Relaxed surfaces of Y2CdSe4 (Cmc21)

Miller indices refer to the conventional cell with roughly a = 4.0 Å, b = 13.3 Å, c = 13.5 Å. A slab's termination, or an adsorbate's site, needn't be the most stable one. Unless it was free, the lattice is the bulk crystal's, which may come from another functional.

A (001) slab (2 Cd, 8 Se and 4 Y atoms), relaxed in r2SCAN+rVV10 with the first 5 atoms held:
14
Lattice="3.9661 0 0 1.9831 6.6462 0 0 0 27.2405" pbc="T T F"
Se 1.983 3.557 10.924
Y 3.966 5.117 12.527
Se 3.966 0.505 12.867
Se 1.983 3.888 14.373
Cd 3.966 1.976 15.101
Se 3.966 2.985 7.494
Cd 1.983 4.468 8.363
Se 3.966 6.37 9.699
Y 3.966 1.687 10.006
Se 1.983 0.104 16.224
Y 1.983 4.914 17.013
Se 3.966 3.08 17.918
Y 1.983 1.166 18.739
Se 1.983 6.166 19.622

A (130) slab (8 Cd, 32 Se and 16 Y atoms), relaxed in r2SCAN+rVV10 with the first 24 atoms held:
56
Lattice="8.9199 0 0 0 13.4466 0 0 0 26.4469" pbc="T T F"
Se 1.328 1.585 11.163
Y 7.457 0.934 11.326
Se 1.574 5.035 11.384
Se 4.728 0.379 11.545
Cd 7.747 5.762 11.586
Se 5.176 7.102 11.947
Cd 2.157 12.485 11.905
Se 8.33 11.758 12.108
Y 2.448 7.657 12.165
Se 8.576 8.309 12.328
Y 6.092 9.912 12.766
Se 3.253 10.252 12.887
Se 4.006 3.528 13.56
Y 1.167 3.189 13.681
Se 7.603 1.585 14.118
Y 4.811 0.934 14.281
Se 7.849 5.035 14.339
Se 2.083 0.379 14.5
Cd 5.102 5.762 14.542
Se 2.531 7.102 14.902
Cd 8.432 12.485 14.86
Y 8.722 7.657 15.121
Se 5.685 11.758 15.063
Se 5.931 8.309 15.284
Se 0.266 3.608 7.445
Y 6.504 3.131 8.125
Se 3.991 1.516 8.19
Y 1.194 1.124 8.433
Se 4.281 4.985 8.403
Se 7.41 0.467 8.555
Cd 1.272 5.717 8.722
Se 7.812 7.198 8.878
Se 1.834 11.816 9.101
Cd 4.522 12.468 9.163
Y 5.114 7.552 9.259
Se 2.327 8.191 9.346
Se 5.951 10.26 9.759
Y 8.831 9.794 9.889
Y 3.775 3.217 10.673
Se 6.622 3.523 10.819
Se 0.637 10.246 15.628
Y 3.484 9.941 15.774
Y 7.348 3.071 16.558
Se 1.308 3.537 16.688
Se 4.932 1.468 17.1
Y 2.145 0.829 17.188
Se 5.425 5.093 17.346
Cd 2.737 5.745 17.284
Se 8.366 0.475 17.569
Cd 5.986 12.44 17.725
Se 8.769 7.19 17.892
Y 6.065 7.847 18.014
Se 2.978 11.708 18.044
Se 3.268 8.239 18.257
Y 0.754 9.854 18.322
Se 6.993 10.332 19.002

A (001) slab (2 Cd, 8 Se and 4 Y atoms), relaxed in r2SCAN+rVV10 with the first 5 atoms held:
14
Lattice="3.9661 0 0 1.9831 6.6462 0 0 0 27.4067" pbc="T T F"
Se 1.983 3.888 12.306
Cd 3.966 1.976 13.033
Se 1.983 0.301 14.373
Y 1.983 5.06 14.929
Se 3.966 3.089 15.58
Se 3.966 6.435 7.667
Y 3.966 1.523 8.394
Se 1.983 3.526 8.768
Y 3.966 5.08 10.201
Se 3.966 0.42 10.903
Y 1.983 1.505 17.031
Se 1.983 6.201 17.56
Cd 1.983 4.184 19.07
Se 3.966 2.55 19.313

A (011) slab (12 Cd, 48 Se and 24 Y atoms), relaxed in r2SCAN+rVV10 with the first 30 atoms held:
84
Lattice="7.9323 0 0 0 18.9076 0 0 0 29.4798" pbc="T T F"
Y 1.983 7.456 12.377
Y 5.949 7.456 12.377
Se 1.983 18.209 12.9
Se 5.949 18.209 12.9
Se 0 9.178 13.328
Se 3.966 9.178 13.328
Se 0 2.922 13.622
Se 3.966 2.922 13.622
Cd 1.983 11.309 13.578
Cd 5.949 11.309 13.578
Y 1.983 15.347 14.002
Y 5.949 15.347 14.002
Se 0 13.17 14.426
Se 3.966 13.17 14.426
Y 0 0.233 14.633
Y 3.966 0.233 14.633
Se 1.983 6.371 14.969
Se 5.949 6.371 14.969
Cd 1.983 3.749 15.493
Cd 5.949 3.749 15.493
Se 0 16.535 15.688
Se 3.966 16.535 15.688
Y 0 8.043 16.177
Y 3.966 8.043 16.177
Se 1.983 10.28 16.159
Se 5.949 10.28 16.159
Se 1.983 1.155 16.492
Se 5.949 1.155 16.492
Y 0 12.129 17.103
Y 3.966 12.129 17.103
Se 1.9 5.542 7.416
Se 6.031 5.545 7.415
Y 7.93 3.922 8.268
Se 0.001 13.226 8.309
Se 3.966 13.229 8.282
Cd 0 7.161 8.711
Cd 3.966 4.764 8.766
Se 1.987 17.286 8.809
Se 5.952 17.278 8.795
Se 1.939 8.805 9.734
Se 5.994 8.806 9.734
Y 3.966 10.885 9.725
Y 1.982 14.638 9.731
Y 5.952 14.637 9.729
Se 3.968 2.272 9.891
Y 0 10.933 9.854
Se -0.001 1.913 10.147
Cd 3.976 17.75 10.41
Cd 7.929 17.811 10.409
Se -0.001 5.523 11.116
Se 2.039 12.173 11.218
Se 5.894 12.173 11.219
Se 3.966 5.645 11.401
Y 2.021 3.34 11.59
Y 5.911 3.34 11.591
Se 3.969 15.364 11.82
Se 7.93 15.373 11.816
Cd 1.984 17.409 17.398
Se 0.011 4.225 17.605
Se 3.954 4.223 17.599
Cd 5.947 16.629 17.817
Se 5.95 13.89 18.029
Se 5.948 7.521 18.217
Se 1.984 7.564 18.249
Se 1.983 13.847 18.269
Y 3.982 1.591 18.714
Y 7.916 1.594 18.714
Se 0.042 17.621 19.295
Se 3.923 17.621 19.298
Y 1.982 4.983 19.639
Y 5.949 4.981 19.635
Se 4.086 10.844 19.809
Se 7.812 10.844 19.807
Cd 3.993 8.207 19.983
Cd 7.906 8.207 19.981
Se 1.983 2.282 20.439
Y 1.981 15.853 20.359
Se 5.948 2.292 20.46
Y 5.949 12.905 20.598
Y 1.983 12.4 20.743
Se 3.969 6.035 21.331
Se 7.928 6.037 21.331
Se 0.129 14.248 21.726
Se 3.837 14.25 21.724

A (131) slab (8 Cd, 32 Se and 16 Y atoms), relaxed in r2SCAN+rVV10 with the first 21 atoms held:
56
Lattice="8.9199 0 0 2.6452 13.7675 0 0 0 26.5464" pbc="T T F"
Se 8.806 4.673 11.53
Y 6.077 5.169 11.863
Se 3.286 5.77 12.162
Se 7.635 0.837 12.339
Y 4.797 0.479 12.384
Y 11.086 11.916 12.486
Se 4.957 12.587 12.467
Cd 5.786 9.94 12.645
Se 8.357 11.326 12.581
Se 3.039 9.186 12.687
Y 9.721 7.242 12.933
Se 6.883 7.548 13.124
Se 2.559 2.141 13.423
Cd 8.732 2.808 13.777
Se 6.161 4.039 14.416
Y 3.432 4.535 14.749
Se 9.56 5.136 15.048
Se 4.99 0.202 15.225
Y 4.797 13.612 15.27
Y 8.441 11.281 15.372
Se 2.312 11.952 15.353
Se 7.384 3.323 7.643
Cd 5.081 4.313 8.363
Se 2.627 5.46 8.475
Y 8.717 5.506 8.945
Se 1.323 1.54 9.298
Se 6.104 6.561 9.44
Y 7.449 1.126 9.545
Se 7.629 13.177 9.556
Se 11.031 12.057 9.66
Y 4.823 12.718 9.688
Se 5.531 9.931 9.801
Cd 8.28 10.526 9.927
Se 9.594 8.132 10.043
Y 3.572 7.822 10.151
Cd 2.468 3.521 10.596
Se 5.157 2.744 10.693
Se 5.713 10.698 15.434
Se 9.338 8.559 15.526
Cd 3.119 9.364 15.715
Y 7.095 6.628 15.833
Se 4.256 6.975 15.789
Cd 6.13 2.316 16.5
Se 8.781 1.459 16.632
Se 3.454 3.481 17.372
Y 9.65 4.093 17.626
Se 6.861 4.5 17.978
Y 11.256 12.514 18.004
Y 5.822 10.603 18.154
Se 4.968 13.233 18.192
Y 4.377 6.048 18.334
Cd 9.453 8.54 18.292
Se 8.646 11.278 18.282
Se 6.666 7.908 18.454
Se 3.169 9.843 18.529
Se 1.677 6.269 19.128

A (010) slab (4 Cd, 16 Se and 8 Y atoms), relaxed in r2SCAN+rVV10 with the first 16 atoms held:
28
Lattice="3.9661 0 0 0 13.4466 0 0 0 31.2858" pbc="T T F"
Se 0 13.068 12.019
Se 0 6.345 12.621
Se 1.983 9.918 12.825
Y 0 3.535 13.849
Y 1.983 12.512 13.906
Cd 1.983 7.685 14.296
Se 1.983 1.689 15.078
Se 1.983 5.138 15.409
Se 0 11.861 15.877
Se 0 8.412 16.208
Cd 0 0.961 16.99
Y 0 5.789 17.38
Y 1.983 10.258 17.437
Se 0 3.195 18.461
Se 1.983 13.068 18.665
Se 1.983 6.345 19.267
Se 0 5.568 8.749
Cd 0 8.047 8.815
Se 1.983 9.814 9.005
Y 1.983 5.47 10.798
Y 0 10.582 11.061
Se 1.983 3.048 11.869
Se 0 9.772 19.416
Y 1.983 3.859 20.225
Y 0 12.193 20.487
Se 0 3.09 22.281
Cd 1.983 1.324 22.471
Se 1.983 12.291 22.537

A (023) slab (12 Cd, 48 Se and 24 Y atoms), relaxed in r2SCAN+rVV10 with the first 32 atoms held:
84
Lattice="7.9323 0 0 1.9831 24.0491 0 0 0 26.4483" pbc="T T F"
Se 1.983 1.223 11.366
Se 5.949 1.223 11.366
Se 1.983 21.58 11.37
Se 5.949 21.58 11.37
Se 3.966 4.87 12.009
Se 7.932 4.87 12.009
Se 3.966 8.936 12.407
Se 7.932 8.936 12.407
Y 1.983 6.746 12.865
Y 5.949 6.746 12.865
Y 3.966 22.834 12.885
Y 7.932 22.834 12.885
Cd 3.966 2.401 13.038
Cd 7.932 2.401 13.038
Y 1.983 10.934 12.97
Y 5.949 10.934 12.97
Y 1.983 18.99 13.012
Y 5.949 18.99 13.012
Cd 1.983 14.948 13.39
Cd 5.949 14.948 13.39
Se 3.966 12.809 13.564
Se 7.932 12.809 13.564
Se 3.966 16.939 13.856
Se 7.932 16.939 13.856
Se 3.966 20.487 14.432
Se 7.932 20.487 14.432
Se 3.966 0.055 14.527
Se 7.932 0.055 14.527
Se 1.983 3.041 15.086
Se 5.949 3.041 15.086
Se 3.966 6.733 15.082
Se 7.932 6.733 15.082
Se 1.671 19.813 7.639
Se 3.94 15.646 7.77
Se 7.904 15.605 7.785
Se 3.962 23.544 8.078
Se 7.917 23.575 8.085
Se 1.983 3.418 8.485
Se 5.95 3.424 8.492
Y 1.944 17.367 8.972
Cd 3.438 21.169 9.079
Y 7.922 1.11 9.228
Y 5.932 17.091 9.171
Y 3.961 1.085 9.254
Y 3.965 5.204 9.304
Y 7.934 5.207 9.304
Cd 8.01 21.217 9.343
Se 5.948 7.324 9.431
Se 1.983 7.322 9.486
Y 3.903 13.598 9.566
Y 7.95 13.588 9.609
Cd 3.973 9.303 9.786
Cd 7.91 9.307 9.785
Se 1.97 11.362 9.771
Se 5.932 11.384 9.873
Se 4.001 18.572 10.614
Se 7.833 18.48 10.719
Se 5.912 14.938 10.846
Se 1.97 15.065 10.832
Se 1.972 10.182 15.561
Se 5.939 10.376 15.903
Se 1.964 14.467 16.055
Y 3.784 12.225 16.544
Y 8.088 12.224 16.546
Se 5.927 14.307 16.594
Y 7.874 16.542 16.608
Y 3.945 16.551 16.612
Y 5.932 0.646 16.744
Y 1.961 0.65 16.743
Cd 1.983 7.707 16.693
Cd 5.948 7.779 16.669
Y 3.97 4.276 16.852
Y 7.93 4.279 16.851
Cd 9.506 20.811 16.879
Cd 5.543 20.915 16.887
Se 5.914 18.246 17.271
Se 1.94 18.154 17.422
Se 3.535 22.178 17.857
Se 7.553 22.173 17.871
Se 3.948 1.866 18.209
Se 7.913 1.872 18.211
Se 5.95 5.768 18.243
Se 1.984 5.727 18.283
Se 1.969 12.034 18.537
